Relaxed point defects in AgMg2InS4 (I-42m)

Each is one defect in a periodic cell, named by the atoms that it adds and removes. Nearby atoms may have rearranged, and its site needn't be the most stable one. Unless it was free, the lattice is the bulk crystal's, which may come from another functional.

One S vacancy (Ag6In6Mg12S23, charge +2), loosely relaxed in r2SCAN+rVV10:
47
Lattice="2.8885 -8.6655 -5.5933 2.8885 8.6655 -5.5933 8.6655 -2.8885 5.5933" pbc="T T T"
Mg 5.692 -2.884 -8.537
Mg 5.359 3.202 -7.955
Mg 8.964 -0.437 -7.936
S 4.329 -4.31 -7.065
S 4.333 1.279 -7.074
S 7.063 -1.517 -7.049
In 6.204 -5.344 -5.997
Ag 2.927 2.889 -5.668
Ag 8.601 -2.978 -5.607
Ag 2.901 -2.774 -5.594
In 5.758 -0.041 -5.552
In 11.572 0.021 -5.512
Ag 8.699 2.916 -5.529
In 5.803 5.814 -5.509
S 12.905 -4.341 -4.203
S 10.099 -1.439 -4.197
S 7.231 1.358 -4.194
S 4.35 -1.399 -4.083
S 4.367 4.349 -4.149
S 7.141 -4.413 -4.023
Mg 5.862 2.858 -2.903
Mg 8.685 -5.863 -2.777
Mg 11.461 -2.933 -2.843
Mg 8.682 -0.021 -2.799
Mg 2.876 0.051 -2.809
Mg 5.72 -2.867 -2.742
S 10.057 -9.993 -1.464
S 10.035 -4.326 -1.471
S 7.264 -1.489 -1.474
S 4.389 1.474 -1.481
S 10.097 1.489 -1.495
S 7.238 4.304 -1.502
S 7.241 -7.266 -1.403
S 4.294 -4.304 -1.382
S 1.554 -1.483 -1.449
Ag 11.251 5.484 -0.413
In 8.638 2.866 -0.061
In 8.684 -2.873 -0.016
Ag 5.884 0.008 -0.002
S 10.099 -7.191 1.446
S 10.104 -1.454 1.42
S 7.282 -4.26 1.453
S 4.362 -1.441 1.453
S 7.293 1.485 1.455
Mg 8.663 -5.72 2.787
Mg 5.82 -2.89 2.793
Mg 8.693 -0.017 2.755

One S vacancy (Ag6In6Mg12S23, charge -2), loosely relaxed in r2SCAN+rVV10:
47
Lattice="2.8885 -8.6655 -5.5933 2.8885 8.6655 -5.5933 8.6655 -2.8885 5.5933" pbc="T T T"
Mg 5.639 2.641 -8.587
Mg 5.76 -2.968 -8.299
S 7.205 -1.336 -7.136
S 4.553 -4.594 -6.931
S 4.258 1.414 -6.925
Ag 2.978 -3.062 -5.727
Ag 8.686 -2.799 -5.663
In 5.779 -0.018 -5.61
In 5.889 -6.306 -5.222
Ag 3.207 -7.985 -4.804
S 13.058 -4.371 -4.156
S 7.279 -4.266 -4.178
S 4.36 -1.466 -4.19
S 7.249 1.401 -4.205
S 4.386 4.379 -4.157
S 10.186 -1.4 -4.121
Mg 5.5 -8.466 -3.162
Mg 8.62 -5.758 -2.855
Mg 5.796 -2.939 -2.851
Mg 5.843 2.899 -2.86
Mg 11.62 -2.918 -2.816
Mg 2.912 -0.034 -2.817
Mg 8.661 -0.02 -2.805
S 4.408 1.434 -1.667
S 7.176 -7.309 -1.6
S 4.187 -4.376 -1.63
S 10.109 -4.346 -1.468
S 7.239 -1.494 -1.455
S 10.047 1.508 -1.481
S 7.298 4.305 -1.476
S 10.109 -10.097 -1.364
S 1.409 -1.339 -1.353
Ag 5.776 -5.742 -0.146
In 2.858 -2.914 -0.106
In 8.621 -8.611 -0.045
In 8.68 -2.912 -0.045
Ag 5.694 0.026 -0.006
Ag 11.445 0.051 0.076
In 8.674 2.902 0.058
S 7.21 -4.273 1.415
S 4.203 -1.5 1.424
S 10.003 -7.188 1.456
S 10.022 -1.522 1.479
S 7.259 1.438 1.483
Mg 8.65 -5.679 2.84
Mg 5.773 -2.807 2.8
Mg 8.699 0.009 2.904

One S vacancy (Ag6In6Mg12S23, charge +1, atomic moments summing to 0.6 μB), relaxed in r2SCAN+rVV10:
47
Lattice="2.8885 -8.6655 -5.5933 2.8885 8.6655 -5.5933 8.6655 -2.8885 5.5933" pbc="T T T"
Mg 5.655 -2.916 -8.481
Mg 8.947 -0.369 -7.98
Mg 5.372 3.215 -7.936
S 4.264 -4.326 -7.061
S 7.074 -1.466 -7.066
S 4.338 1.278 -7.088
In 6.531 -5.026 -6.282
Ag 2.942 2.885 -5.672
Ag 2.921 -2.829 -5.563
In 5.758 -0.039 -5.55
Ag 8.533 -3.051 -5.542
In 11.571 -0.015 -5.507
In 5.774 5.813 -5.515
S 12.919 -4.351 -4.204
S 10.083 -1.47 -4.197
S 7.232 1.374 -4.201
S 4.359 4.35 -4.151
S 4.36 -1.406 -4.088
S 7.044 -4.501 -3.911
Mg 5.82 2.814 -2.862
Mg 8.687 -5.825 -2.766
Mg 11.465 -2.951 -2.843
Mg 8.67 -0.026 -2.811
Mg 2.885 0.052 -2.811
Mg 5.746 -2.861 -2.735
S 10.047 -10.006 -1.479
S 1.536 -1.491 -1.474
S 7.264 -1.461 -1.451
S 4.376 1.394 -1.49
S 10.089 1.475 -1.499
S 7.262 4.289 -1.507
S 7.275 -7.271 -1.382
S 4.298 -4.284 -1.364
S 10.066 -4.327 -1.436
Ag 11.245 5.478 -0.42
In 8.636 2.856 -0.053
In 8.693 -2.859 -0.032
Ag 5.839 0.028 0.019
Ag 5.823 -5.75 0.052
S 7.289 -4.252 1.44
S 10.098 -1.451 1.42
S 10.075 -7.213 1.463
S 4.345 -1.455 1.461
S 7.277 1.492 1.459
Mg 8.644 -5.727 2.781
Mg 5.813 -2.9 2.783
Mg 8.693 0.002 2.763

One S vacancy (Ag6In6Mg12S23, charge -1, atomic moments summing to 0.5 μB), loosely relaxed in r2SCAN+rVV10:
47
Lattice="2.8885 -8.6655 -5.5933 2.8885 8.6655 -5.5933 8.6655 -2.8885 5.5933" pbc="T T T"
Mg 5.692 2.704 -8.566
Mg 5.771 -2.891 -8.359
S 7.209 -1.371 -7.063
S 4.443 -4.459 -7.045
S 4.309 1.418 -6.998
Ag 8.622 -2.917 -5.564
In 5.774 0.009 -5.596
In 5.576 -6.158 -5.412
Ag 3.412 -8.024 -4.936
S 7.128 -4.439 -4.207
S 13.109 -4.263 -4.197
S 4.351 -1.437 -4.18
S 10.14 -1.401 -4.142
S 7.194 1.426 -4.148
S 4.391 4.384 -4.136
Mg 5.6 -8.62 -3.029
Mg 8.626 -5.788 -2.872
Mg 5.776 -2.95 -2.87
Mg 11.593 -2.903 -2.835
Mg 2.903 -0.029 -2.791
Mg 8.66 0.01 -2.791
Mg 5.793 2.907 -2.767
S 7.179 -7.315 -1.588
S 4.205 -4.381 -1.608
S 10.073 -4.326 -1.517
S 7.238 -1.518 -1.497
S 4.321 1.46 -1.529
S 10.077 1.508 -1.467
S 7.3 4.318 -1.445
S 10.173 -10.112 -1.325
S 1.429 -1.356 -1.32
In 8.618 -8.653 -0.055
Ag 11.583 -5.859 -0.099
Ag 5.757 -5.769 -0.091
In 2.889 -2.925 -0.069
In 8.673 -2.911 -0.049
Ag 5.763 0.014 -0.029
Ag 11.504 0.032 0.055
In 8.728 2.941 0.055
S 10.024 -7.233 1.431
S 7.242 -4.3 1.421
S 4.279 -1.507 1.433
S 7.28 1.463 1.445
S 10.046 -1.523 1.454
Mg 8.687 -5.705 2.842
Mg 5.825 -2.849 2.832
Mg 8.673 -0.003 2.83

One Mg vacancy (Ag6In6Mg11S24, charge -2), relaxed in r2SCAN+rVV10:
47
Lattice="2.8885 -8.6655 -5.5933 2.8885 8.6655 -5.5933 8.6655 -2.8885 5.5933" pbc="T T T"
Mg 5.79 -2.883 -8.396
S 4.383 -4.363 -7.054
S 7.179 -1.403 -7.051
S 4.418 1.442 -7.125
In 5.709 0.057 -5.661
Ag 8.663 -2.875 -5.6
Ag 2.959 2.81 -5.634
Ag 2.976 -8.6 -5.533
In 5.708 -5.837 -5.535
S 7.193 -4.374 -4.158
S 4.378 4.388 -4.154
S 4.332 -7.118 -4.059
S 12.957 -4.366 -4.145
S 4.389 -1.407 -4.144
S 10.153 -1.41 -4.15
S 7.185 1.393 -4.145
Mg 5.726 -8.625 -2.838
Mg 8.638 -5.779 -2.791
Mg 5.741 -2.941 -2.774
Mg 11.593 -2.84 -2.76
Mg 2.893 -0.028 -2.797
Mg 8.668 -0.011 -2.816
Mg 5.769 2.883 -2.833
S 7.257 -7.275 -1.457
S 4.261 -4.338 -1.532
S 10.071 -4.293 -1.471
S 7.261 -1.494 -1.463
S 4.284 1.496 -1.473
S 10.069 1.468 -1.45
S 7.259 4.282 -1.474
S 10.062 -10.067 -1.444
S 1.474 -1.483 -1.448
Ag 5.737 -5.708 -0.052
In 2.962 -2.949 -0.083
In 8.667 -2.901 0.005
Ag 5.748 -0.011 -0.003
In 8.676 2.889 -0.005
In 8.723 -8.589 0.063
Ag 11.483 -5.821 0.072
S 10.113 -7.311 1.533
S 7.266 -4.298 1.482
S 4.273 -1.489 1.468
S 10.065 -1.482 1.469
S 7.257 1.48 1.457
Mg 8.718 -5.826 2.767
Mg 5.777 -2.867 2.8
Mg 8.664 0.002 2.828

One In vacancy (Ag6In5Mg12S24, charge -3), relaxed in r2SCAN+rVV10:
47
Lattice="2.8885 -8.6655 -5.5933 2.8885 8.6655 -5.5933 8.6655 -2.8885 5.5933" pbc="T T T"
Ag 5.765 0.007 -11.134
Mg 5.854 -2.819 -8.329
Mg 8.587 -0.07 -8.335
Mg 5.711 2.823 -8.313
S 4.348 -4.347 -7.06
S 7.091 -1.311 -7.053
S 4.462 1.315 -7.047
Ag 8.541 -2.778 -5.743
Ag 3.014 2.765 -5.714
In 5.773 -5.739 -5.601
In 11.502 -0.004 -5.564
In 5.777 5.728 -5.595
Ag 2.994 -2.765 -5.436
Ag 8.577 2.79 -5.439
S 7.107 1.31 -4.158
S 4.389 -7.152 -4.142
S 7.192 -4.354 -4.132
S 12.932 -4.396 -4.136
S 10.122 -1.447 -4.141
S 4.464 -1.303 -4.142
S 4.351 4.353 -4.137
Mg 5.698 -2.817 -2.863
Mg 8.597 0.053 -2.878
Mg 5.841 2.807 -2.891
Mg 8.657 -5.769 -2.8
Mg 2.964 -0.075 -2.848
Mg 11.565 2.858 -2.788
Mg 8.647 5.758 -2.807
Mg 11.625 -2.813 -2.731
S 10.048 -10.07 -1.459
S 7.256 -7.258 -1.475
S 4.323 -4.314 -1.454
S 10.086 -4.313 -1.467
S 7.288 -1.511 -1.457
S 4.274 1.512 -1.459
S 7.238 4.293 -1.456
S 1.468 -1.486 -1.436
S 10.083 1.448 -1.444
Ag 5.78 -0.001 -0.061
In 8.71 -2.886 -0.006
In 8.675 2.89 -0.033
S 10.079 -7.258 1.428
S 4.304 -1.482 1.434
S 7.258 1.479 1.447
S 7.287 -4.295 1.46
S 10.08 -1.477 1.482
Mg 8.67 0.001 2.804

One interstitial S atom (Ag6In6Mg12S25, charge -2), loosely relaxed in r2SCAN+rVV10:
49
Lattice="2.8885 -8.6655 -5.5933 2.8885 8.6655 -5.5933 8.6655 -2.8885 5.5933" pbc="T T T"
Mg 5.748 2.772 -8.488
Mg 5.806 -2.929 -8.339
S 4.328 -4.436 -7.083
S 7.266 -1.392 -7.057
S 4.337 1.356 -7.068
In 5.59 5.623 -5.729
In 5.738 -5.791 -5.578
Ag 8.672 -2.954 -5.551
In 5.81 -0.014 -5.623
Ag 3.37 8.396 -5.343
Ag 8.283 3.231 -5.249
S 4.37 -1.404 -4.163
S 10.185 -1.406 -4.166
S 4.242 4.253 -4.166
S 7.208 -4.448 -4.1
S 13.08 -4.357 -4.075
S 4.58 -7.232 -3.97
S 7.056 1.388 -4.021
Mg 8.692 0.002 -2.853
S 8.681 -8.612 -2.768
Mg 5.762 -2.934 -2.818
Mg 11.522 -2.95 -2.839
Mg 2.865 0.041 -2.838
Mg 8.57 -6.081 -2.722
Mg 5.765 2.988 -2.731
Mg 6.141 -8.597 -2.627
S 1.46 -1.57 -1.662
S 4.195 -4.35 -1.584
S 10.131 1.54 -1.615
S 7.343 4.49 -1.594
S 10.005 -4.362 -1.518
S 7.252 -1.48 -1.522
S 4.275 1.504 -1.462
S 10.464 -10.374 -1.021
S 6.959 -6.915 -0.904
In 8.708 -8.684 -0.173
In 8.845 3.117 -0.188
Ag 11.56 -5.763 -0.054
In 8.649 -2.9 -0.062
Ag 11.405 -0.062 -0.092
Ag 5.788 -0.001 0.001
S 4.052 -1.652 1.238
S 7.482 1.741 1.204
S 10.114 -7.308 1.38
S 7.194 -4.087 1.512
S 9.969 -1.457 1.458
Mg 8.632 -5.77 2.535
Mg 5.875 -2.469 2.836
Mg 8.371 -0.04 2.834

One interstitial S atom (Ag6In6Mg12S25, charge -1, atomic moments summing to 0.7 μB), loosely relaxed in r2SCAN+rVV10:
49
Lattice="2.8885 -8.6655 -5.5933 2.8885 8.6655 -5.5933 8.6655 -2.8885 5.5933" pbc="T T T"
Mg 5.748 2.775 -8.479
Mg 5.814 -2.917 -8.392
S 4.391 -4.415 -7.076
S 4.349 1.344 -7.077
S 7.24 -1.419 -7.046
In 5.616 5.575 -5.759
In 5.786 -5.794 -5.577
Ag 8.695 -2.972 -5.586
Ag 2.94 -2.892 -5.641
In 5.792 -0.028 -5.617
Ag 8.306 3.232 -5.186
S 10.177 -1.442 -4.162
S 4.274 4.243 -4.171
S 4.496 -7.23 -4.063
S 7.207 -4.408 -4.1
S 13.078 -4.348 -4.139
S 4.375 -1.411 -4.142
S 7.081 1.37 -4.04
S 8.376 -8.367 -2.759
Mg 11.546 -2.966 -2.844
Mg 5.775 -2.909 -2.797
Mg 2.902 0.034 -2.8
Mg 8.691 -0.026 -2.844
Mg 5.948 -8.613 -2.675
Mg 8.586 -5.932 -2.72
Mg 5.755 2.938 -2.725
S 4.253 -4.394 -1.577
S 1.481 -1.587 -1.649
S 10.154 1.501 -1.626
S 7.345 4.426 -1.586
S 10.042 -4.345 -1.48
S 7.249 -1.462 -1.469
S 4.335 1.452 -1.398
S 10.351 -10.258 -1.214
S 6.955 -6.945 -0.864
In 8.865 3.051 -0.205
In 8.69 -8.692 -0.095
Ag 11.443 -0.074 -0.093
In 8.682 -2.875 -0.039
Ag 0.346 -0.176 0.072
Ag 5.841 -0.053 0.213
S 4.043 -1.674 1.242
S 7.505 1.707 1.26
S 10.131 -7.305 1.377
S 7.218 -4.098 1.511
S 10.026 -1.463 1.476
Mg 8.651 -5.779 2.55
Mg 5.786 -2.521 2.79
Mg 8.508 0.026 2.802

One interstitial Ag atom (Ag7In6Mg12S24, charge +1), loosely relaxed in r2SCAN+rVV10:
49
Lattice="2.8885 -8.6655 -5.5933 2.8885 8.6655 -5.5933 8.6655 -2.8885 5.5933" pbc="T T T"
Mg 5.78 -2.889 -8.404
Mg 8.571 -0.01 -8.382
Mg 5.778 2.869 -8.404
S 4.374 1.411 -7.061
S 4.396 -4.339 -7.024
S 7.16 -1.421 -7.036
In 5.702 5.706 -5.699
In 5.801 -5.746 -5.585
Ag 2.911 -2.87 -5.584
Ag 8.651 -2.885 -5.599
In 5.757 -0.001 -5.597
Ag 2.892 2.875 -5.598
In 11.548 -0.013 -5.48
Ag 8.554 2.975 -5.5
Ag 2.989 8.566 -5.502
S 4.378 -7.165 -4.158
S 4.359 4.362 -4.153
S 7.193 -4.351 -4.121
S 12.955 -4.364 -4.134
S 4.37 -1.394 -4.127
S 10.12 -1.437 -4.117
S 7.177 1.388 -4.135
Ag 8.662 -8.673 -2.945
Mg 8.685 -5.682 -2.768
Mg 5.78 -2.868 -2.807
Mg 11.557 -2.889 -2.779
Mg 2.898 0.013 -2.805
Mg 8.655 -0.002 -2.791
Mg 5.77 2.88 -2.822
Mg 8.641 5.695 -2.814
S 4.3 -4.305 -1.506
S 1.465 -1.479 -1.511
S 7.265 -1.487 -1.451
S 4.282 1.507 -1.465
S 10.1 1.467 -1.487
S 7.225 4.289 -1.461
S 10.103 -10.121 -1.407
S 7.221 -7.226 -1.402
S 10.095 -4.272 -1.417
Ag 5.77 0.017 -0.116
In 8.736 2.938 -0.087
In 8.68 -2.865 0.014
S 7.269 -4.297 1.439
S 4.194 -1.563 1.43
S 10.104 -7.247 1.452
S 10.083 -1.467 1.464
S 7.352 1.575 1.468
Mg 8.666 -5.785 2.76
Mg 8.758 0.019 2.829

One interstitial Mg atom (Ag6In6Mg13S24, charge +2), relaxed in r2SCAN+rVV10:
49
Lattice="2.8885 -8.6655 -5.5933 2.8885 8.6655 -5.5933 8.6655 -2.8885 5.5933" pbc="T T T"
Mg 5.793 -2.881 -8.382
Mg 8.661 -0.004 -8.393
S 7.167 -1.383 -7.061
S 4.343 1.438 -7.072
S 4.432 -4.332 -6.98
Ag 2.951 -8.634 -5.583
Ag 8.604 -2.857 -5.608
In 5.735 0.009 -5.64
In 11.564 -0.014 -5.595
Ag 2.968 2.891 -5.572
In 5.824 -5.759 -5.531
Ag 2.918 -2.917 -5.494
S 10.162 -1.454 -4.181
S 7.129 1.449 -4.207
S 4.36 4.405 -4.157
S 4.392 -7.167 -4.125
S 7.241 -4.351 -4.09
S 13.005 -4.312 -4.114
S 4.372 -1.366 -4.117
Mg 8.634 -0.004 -3.085
Mg 2.916 -5.766 -2.791
Mg 8.663 -5.828 -2.805
Mg 5.761 -2.879 -2.824
Mg 11.555 -2.867 -2.787
Mg 2.897 0.004 -2.767
Mg 11.577 2.837 -2.773
Mg 5.749 2.901 -2.834
S 7.287 -7.288 -1.476
S 10.144 -4.4 -1.49
S 4.318 -4.266 -1.466
S 1.455 -1.476 -1.481
S 4.285 1.516 -1.471
S 7.199 4.358 -1.508
S 10.053 -10.128 -1.433
S 7.383 -1.49 -1.431
S 9.928 1.451 -1.442
Ag 5.772 -5.811 -0.08
In 8.667 -3.197 -0.004
In 2.889 -2.872 -0.032
Ag 5.681 0.033 -0.006
Mg 8.667 -0.025 -0.003
In 8.659 3.162 -0.016
S 4.29 -1.468 1.43
S 9.951 -1.491 1.432
S 7.401 1.452 1.43
S 10.061 -7.282 1.474
S 7.209 -4.401 1.498
Mg 5.761 -2.863 2.751
Mg 8.698 -0.004 3.081

One interstitial Mg atom (Ag6In6Mg13S24, charge +1, atomic moments summing to 0.7 μB), relaxed in r2SCAN+rVV10:
49
Lattice="2.8885 -8.6655 -5.5933 2.8885 8.6655 -5.5933 8.6655 -2.8885 5.5933" pbc="T T T"
Mg 5.776 -2.857 -8.391
S 7.153 -1.361 -7.063
S 4.315 1.441 -7.107
S 4.44 -4.29 -6.947
In 5.699 0.031 -5.651
Ag 8.562 -2.822 -5.569
In 5.831 -5.742 -5.537
Ag 2.873 -2.898 -5.462
Ag 2.98 2.829 -5.487
S 7.1 1.548 -4.31
S 13.028 -4.309 -4.184
S 10.138 -1.397 -4.177
S 4.405 -7.159 -4.122
S 7.239 -4.367 -4.069
S 4.354 -1.349 -4.129
S 4.369 4.43 -4.147
Mg 8.583 0.104 -3.135
Mg 8.719 -5.866 -2.853
Mg 11.547 -2.883 -2.851
Mg 5.78 -8.658 -2.789
Mg 2.929 -5.768 -2.777
Mg 5.773 -2.844 -2.838
Mg 2.881 0.027 -2.777
Mg 5.75 2.917 -2.827
Mg 8.646 5.778 -2.751
Mg 11.59 2.791 -2.669
S 10.257 -4.499 -1.616
S 7.279 -1.323 -1.611
S 7.302 -7.27 -1.486
S 4.335 -4.249 -1.477
S 1.502 -1.484 -1.453
S 4.282 1.527 -1.468
S 10.065 -10.076 -1.424
S 9.937 1.378 -1.405
S 7.152 4.353 -1.433
Ag 5.878 -5.715 -0.089
In 8.54 -3.364 -0.088
Ag 5.667 -0.018 -0.057
In 8.681 -8.65 0.011
In 2.933 -2.867 -0.006
Mg 8.659 -0.189 -0.028
Ag 0.087 0.059 -0.027
In 8.663 3.086 -0.03
S 7.416 1.38 1.395
S 10.066 -7.281 1.51
S 4.318 -1.473 1.478
S 9.971 -1.484 1.497
S 7.143 -4.512 1.735
Mg 8.759 0.01 3.067

One interstitial In atom (Ag6In7Mg12S24, charge +3), relaxed in r2SCAN+rVV10:
49
Lattice="2.8885 -8.6655 -5.5933 2.8885 8.6655 -5.5933 8.6655 -2.8885 5.5933" pbc="T T T"
Mg 5.768 -2.863 -8.39
Mg 8.367 -0.032 -8.37
Mg 5.713 2.859 -8.438
S 7.107 -1.442 -6.963
S 4.376 1.434 -7.026
S 4.46 -4.237 -6.875
In 5.64 5.648 -5.819
Ag 8.648 -2.87 -5.599
In 11.518 -0.055 -5.564
In 5.719 0.011 -5.555
Ag 2.956 2.904 -5.551
Ag 8.449 2.987 -5.496
Ag 2.992 8.471 -5.5
In 5.802 -5.654 -5.411
Ag 2.958 -2.814 -5.408
S 4.288 -7.177 -4.216
S 10.141 -1.452 -4.159
S 12.922 -4.359 -4.137
S 7.198 1.368 -4.113
S 4.39 4.42 -4.129
S 7.277 -4.311 -4.03
S 4.409 -1.339 -3.984
S 10.384 -6.963 -3.835
Mg 11.519 2.793 -2.866
Mg 5.82 -2.867 -2.761
Mg 11.577 -2.844 -2.76
Mg 8.705 -0.028 -2.812
Mg 5.756 2.869 -2.846
Mg 8.582 5.48 -2.804
Mg 2.869 0.041 -2.75
Mg 8.743 -5.506 -2.572
S 9.941 -10.039 -1.71
S 7.324 -7.377 -1.702
S 4.297 -4.335 -1.562
S 1.408 -1.498 -1.569
S 10.109 1.41 -1.453
S 7.397 -1.565 -1.399
S 4.19 1.62 -1.415
S 7.16 4.208 -1.387
S 10.206 -4.182 -1.27
Ag 5.758 -0.005 -0.821
In 8.769 2.913 -0.111
In 8.772 -2.864 0.197
S 10.06 -7.287 1.365
S 7.251 -4.381 1.392
S 10.134 -1.372 1.549
S 4.084 -1.671 1.559
In 5.783 0.007 2.062
Mg 8.924 0.051 3.032

One interstitial In atom (Ag6In7Mg12S24, charge +1), loosely relaxed in r2SCAN+rVV10:
49
Lattice="2.8885 -8.6655 -5.5933 2.8885 8.6655 -5.5933 8.6655 -2.8885 5.5933" pbc="T T T"
Mg 5.791 -2.855 -8.315
Mg 5.753 2.886 -8.311
Mg 8.582 0.047 -8.229
S 4.353 1.402 -6.995
S 4.48 -4.338 -6.875
S 7.161 -1.407 -6.918
Ag 14.353 -2.838 -5.595
Ag 2.903 2.907 -5.591
In 5.719 5.798 -5.576
Ag 2.893 -2.892 -5.533
Ag 8.647 -2.867 -5.491
In 5.727 0.005 -5.535
Ag 8.638 2.858 -5.538
In 5.78 -5.862 -5.441
S 10.26 -1.43 -4.175
S 4.304 -7.225 -4.063
S 7.254 -4.488 -4.111
S 12.982 -4.338 -4.068
S 7.124 1.422 -4.052
S 4.319 4.406 -4.116
S 4.365 -1.4 -4.016
S 10.257 -7.01 -3.865
Mg 5.739 -3.076 -2.893
Mg 8.83 0.064 -2.941
Mg 2.781 -0.017 -2.781
Mg 5.725 2.977 -2.775
Mg 11.533 -2.908 -2.71
Mg 11.542 2.859 -2.747
Mg 8.596 5.672 -2.683
Mg 8.673 -5.692 -2.564
S 7.583 -1.782 -1.957
Ag 5.843 -0.154 -1.789
S 10.067 -10.042 -1.543
S 4.198 1.525 -1.503
S 7.26 -7.26 -1.372
S 4.282 -4.292 -1.382
S 1.42 -1.466 -1.413
S 10.046 1.48 -1.4
S 10.084 -4.226 -1.253
S 7.2 4.254 -1.338
In 8.753 -8.663 0.013
In 8.699 2.921 0.069
In 8.584 -2.806 0.155
In 6.507 -0.679 0.88
S 10.095 -7.254 1.518
S 7.211 -4.35 1.534
S 10.108 -1.41 1.509
S 4.119 -1.532 1.659
Mg 8.831 0.074 2.959

One interstitial In atom (Ag6In7Mg12S24, charge +2, atomic moments summing to 0.7 μB), loosely relaxed in r2SCAN+rVV10:
49
Lattice="2.8885 -8.6655 -5.5933 2.8885 8.6655 -5.5933 8.6655 -2.8885 5.5933" pbc="T T T"
Mg 5.792 -2.853 -8.332
Mg 8.605 0.046 -8.267
Mg 5.75 2.862 -8.328
S 7.189 -1.412 -6.958
S 4.351 1.399 -6.982
S 4.465 -4.309 -6.886
Ag 14.362 -2.853 -5.599
In 5.759 -0.004 -5.57
Ag 2.921 2.905 -5.554
Ag 8.644 -2.858 -5.499
Ag 8.623 2.827 -5.496
In 5.766 -5.79 -5.417
Ag 2.935 -2.904 -5.438
S 4.318 -7.228 -4.087
S 7.264 -4.432 -4.074
S 12.977 -4.351 -4.084
S 10.232 -1.45 -4.141
S 4.339 4.436 -4.137
S 4.399 -1.363 -3.985
S 7.127 1.37 -4.005
S 10.249 -7.076 -3.92
Mg 8.83 0.017 -2.871
Mg 5.735 -3.065 -2.833
Mg 2.767 0.038 -2.793
Mg 5.739 3.008 -2.801
Mg 11.562 -2.908 -2.725
Mg 11.535 2.857 -2.748
Mg 8.617 5.677 -2.651
Mg 8.65 -5.741 -2.59
Ag 5.799 -0.061 -1.892
S 7.506 -1.738 -1.682
S 10.056 -10.042 -1.52
S 4.161 1.608 -1.52
S 7.243 -7.27 -1.364
S 4.29 -4.339 -1.378
S 1.426 -1.448 -1.445
S 10.065 1.467 -1.394
S 10.14 -4.316 -1.312
S 7.198 4.261 -1.337
In 2.827 -2.881 -0.052
In 8.719 -8.672 0.034
In 8.717 2.924 0.034
In 8.73 -2.989 0.171
In 6.369 -0.542 0.745
S 10.078 -7.267 1.523
S 7.201 -4.33 1.527
S 10.038 -1.395 1.476
S 4.191 -1.543 1.595
Mg 8.81 0.057 3.001

S in place of one Ag atom (Ag5In6Mg12S25, charge +3), loosely relaxed in r2SCAN+rVV10:
48
Lattice="2.8885 -8.6655 -5.5933 2.8885 8.6655 -5.5933 8.6655 -2.8885 5.5933" pbc="T T T"
S 5.767 0.026 -11.152
Mg 5.887 -2.887 -8.395
Mg 8.721 -0.165 -8.346
Mg 5.595 2.938 -8.331
S 4.317 -4.267 -7.129
S 7.164 -1.4 -7.019
S 4.353 1.393 -7.003
In 5.833 -5.66 -5.85
Ag 8.544 -2.957 -5.53
In 5.778 0.009 -5.528
In 11.385 0.135 -5.512
Ag 2.867 2.817 -5.494
Ag 8.693 2.899 -5.541
In 5.937 5.634 -5.49
S 4.09 -7.432 -4.369
S 13.16 -4.123 -4.324
S 10.06 -1.413 -4.173
S 7.042 -4.46 -4.137
S 4.358 -1.427 -4.13
S 7.215 1.411 -4.114
S 4.389 4.325 -4.121
Mg 8.654 -5.757 -2.843
Mg 5.75 -2.881 -2.786
Mg 11.479 -2.748 -2.754
Mg 2.922 -0.016 -2.797
Mg 8.636 -0.024 -2.755
Mg 5.8 2.856 -2.783
S 7.186 -7.226 -1.537
S 4.314 -4.396 -1.5
S 10.077 -4.286 -1.532
S 7.225 4.36 -1.454
S 10.005 -9.951 -1.359
S 7.246 -1.517 -1.436
S 4.335 1.421 -1.426
S 10.147 1.428 -1.446
S 1.597 -1.57 -1.331
In 8.636 2.849 -0.203
Ag 11.527 -5.683 -0.014
In 8.681 -2.915 -0.012
Ag 5.92 0.042 0.049
S 10.069 -7.204 1.411
S 4.395 -1.473 1.436
S 7.297 -4.303 1.497
S 10.048 -1.538 1.518
S 7.356 1.595 1.45
Mg 8.684 0.025 2.745
Mg 8.689 -5.78 2.817
Mg 5.811 -2.898 2.802

S in place of one Ag atom (Ag5In6Mg12S25, charge +1), relaxed in r2SCAN+rVV10:
48
Lattice="2.8885 -8.6655 -5.5933 2.8885 8.6655 -5.5933 8.6655 -2.8885 5.5933" pbc="T T T"
Mg 5.815 -2.889 -8.491
Mg 5.673 2.962 -8.355
S 4.393 -4.309 -7.1
S 7.163 -1.386 -7.135
S 4.357 1.387 -7.064
In 5.9 -5.708 -5.793
Ag 8.615 -2.87 -5.661
In 5.781 -0.009 -5.615
Ag 2.898 2.866 -5.562
In 11.397 0.172 -5.494
Ag 8.702 2.922 -5.522
S 14.018 -2.248 -5.169
S 4.284 -7.025 -4.28
S 12.858 -4.462 -4.163
S 7.202 -4.416 -4.184
S 4.411 -1.45 -4.167
S 10.116 -1.433 -4.18
S 7.228 1.359 -4.167
S 4.42 4.338 -4.159
Mg 5.753 -8.696 -2.882
Mg 5.825 2.845 -2.857
Mg 8.689 -5.803 -2.83
Mg 5.787 -2.945 -2.827
Mg 11.545 -2.891 -2.823
Mg 2.908 -0.113 -2.788
Mg 8.65 -0.061 -2.791
Mg 11.596 2.937 -2.658
Mg 8.681 5.693 -2.735
S 7.189 -7.237 -1.534
S 4.332 -4.349 -1.464
S 10.063 -4.312 -1.491
S 7.257 -1.552 -1.467
S 4.352 1.42 -1.512
S 10.078 1.416 -1.469
S 7.242 4.245 -1.434
S 10.161 -9.951 -1.25
S 1.526 -1.461 -1.344
Ag 11.552 -5.749 -0.018
In 2.955 -2.907 -0.01
In 8.673 -2.928 -0.003
Ag 5.777 -0.079 -0.032
In 8.615 2.757 -0.036
S 10.036 -7.164 1.463
S 7.302 -4.298 1.526
S 10.116 -1.559 1.461
S 4.364 -1.521 1.522
S 7.244 1.367 1.48
Mg 8.813 0.008 2.73
